Relaxed structures: P63mc AlN(11-20) on F-43m SiGe(110)

3 cells of AlN(11-20) on 4 of SiGe(110), with [1-100] along [001]; the film is strained by +4.9% and +2.9% in the plane and −1.6% along its normal. The learned potential PET-MAD placed the film on the substrate, for up to three pairs of terminations. DFT then relaxed up to 6 Å on each side of the interface, with the rest of the substrate held and the rest of the film rigid, and the same atoms of each slab alone.

The strained slab of P63mc AlN(11-20) alone (72 Al and 72 N atoms), relaxed in r2SCAN+rVV10:
144
Lattice="0 5.5305 0 -15.6426 0 0 0 0 30.24" pbc="T T F"
N -12.697 1.327 6.795
N -7.483 1.327 6.794
N -2.269 1.327 6.795
N -15.305 3.054 6.794
N -10.09 3.054 6.794
N -4.876 3.054 6.794
Al -14.48 1.461 6.951
Al -9.265 1.461 6.951
Al -4.051 1.461 6.951
Al -11.872 2.92 6.951
Al -6.658 2.92 6.951
Al -1.444 2.92 6.951
N -15.245 0.324 8.232
Al -11.992 0.33 8.197
N -10.031 0.324 8.232
Al -6.778 0.33 8.197
N -4.817 0.324 8.232
Al -1.564 0.33 8.197
Al -14.599 4.051 8.197
N -12.638 4.057 8.232
Al -9.385 4.051 8.197
N -7.424 4.057 8.232
Al -4.171 4.051 8.197
N -2.209 4.057 8.232
Al -14.585 1.277 9.796
N -12.62 1.28 9.783
Al -9.371 1.277 9.796
N -7.406 1.28 9.783
Al -4.157 1.277 9.796
N -2.192 1.28 9.783
N -15.227 3.101 9.782
Al -11.978 3.103 9.796
N -10.013 3.101 9.782
Al -6.764 3.103 9.796
N -4.799 3.101 9.783
Al -1.55 3.103 9.796
N -15.232 0.326 11.307
Al -11.977 0.341 11.302
N -10.018 0.326 11.307
Al -6.762 0.341 11.302
N -4.803 0.326 11.307
Al -1.548 0.341 11.302
Al -14.584 4.04 11.302
Al -9.369 4.04 11.302
Al -4.155 4.04 11.302
N -12.625 4.055 11.307
N -7.411 4.055 11.307
N -2.196 4.055 11.307
Al -14.582 1.274 12.831
N -12.621 1.286 12.831
Al -9.368 1.274 12.831
N -7.407 1.286 12.831
Al -4.154 1.274 12.831
N -2.193 1.286 12.831
N -15.229 3.094 12.831
Al -11.975 3.106 12.832
N -10.015 3.094 12.831
Al -6.761 3.106 12.832
N -4.8 3.094 12.831
Al -1.547 3.106 12.832
N -15.229 0.329 14.358
Al -11.975 0.341 14.358
N -10.015 0.329 14.358
Al -6.761 0.341 14.358
N -4.8 0.329 14.358
Al -1.547 0.341 14.358
Al -14.582 4.04 14.357
Al -9.368 4.04 14.357
Al -4.154 4.04 14.357
N -12.621 4.052 14.357
N -7.407 4.052 14.357
N -2.193 4.052 14.357
Al -14.582 1.274 15.883
N -12.621 1.286 15.883
Al -9.368 1.274 15.883
N -7.407 1.286 15.883
Al -4.154 1.274 15.883
N -2.193 1.286 15.883
N -15.229 3.094 15.884
Al -11.975 3.106 15.884
N -10.015 3.094 15.884
Al -6.761 3.106 15.884
N -4.8 3.094 15.884
Al -1.547 3.106 15.884
N -15.229 0.329 17.41
Al -11.975 0.341 17.41
N -10.015 0.329 17.41
Al -6.761 0.341 17.41
N -4.8 0.329 17.41
Al -1.547 0.341 17.41
Al -14.582 4.04 17.409
Al -9.368 4.04 17.409
Al -4.154 4.04 17.409
N -12.621 4.052 17.41
N -7.407 4.052 17.41
N -2.193 4.052 17.41
Al -14.584 1.276 18.933
N -12.626 1.289 18.933
Al -9.369 1.276 18.933
N -7.411 1.289 18.933
Al -4.155 1.276 18.933
N -2.197 1.289 18.933
N -15.232 3.092 18.934
Al -11.976 3.105 18.933
N -10.018 3.092 18.934
Al -6.761 3.105 18.933
N -4.804 3.092 18.934
Al -1.547 3.105 18.933
Al -11.981 0.338 20.437
Al -6.766 0.338 20.437
Al -1.552 0.338 20.437
Al -14.588 4.043 20.438
Al -9.374 4.043 20.438
Al -4.159 4.043 20.438
N -15.23 0.338 20.457
N -10.016 0.338 20.457
N -4.802 0.338 20.457
N -12.623 4.043 20.456
N -7.409 4.043 20.456
N -2.195 4.043 20.456
Al -14.6 1.288 22.038
N -12.639 1.293 22.008
Al -9.386 1.288 22.038
N -7.425 1.293 22.008
Al -4.172 1.288 22.038
N -2.211 1.293 22.008
N -15.246 3.089 22.009
Al -11.992 3.094 22.039
N -10.032 3.089 22.009
Al -6.778 3.094 22.039
N -4.817 3.089 22.009
Al -1.564 3.094 22.039
Al -11.872 0.152 23.28
Al -6.658 0.152 23.28
Al -1.444 0.152 23.28
Al -14.479 4.231 23.28
Al -9.265 4.231 23.28
Al -4.051 4.231 23.28
N -15.308 0.289 23.436
N -10.094 0.289 23.436
N -4.88 0.289 23.436
N -12.701 4.093 23.436
N -7.487 4.093 23.436
N -2.273 4.093 23.436
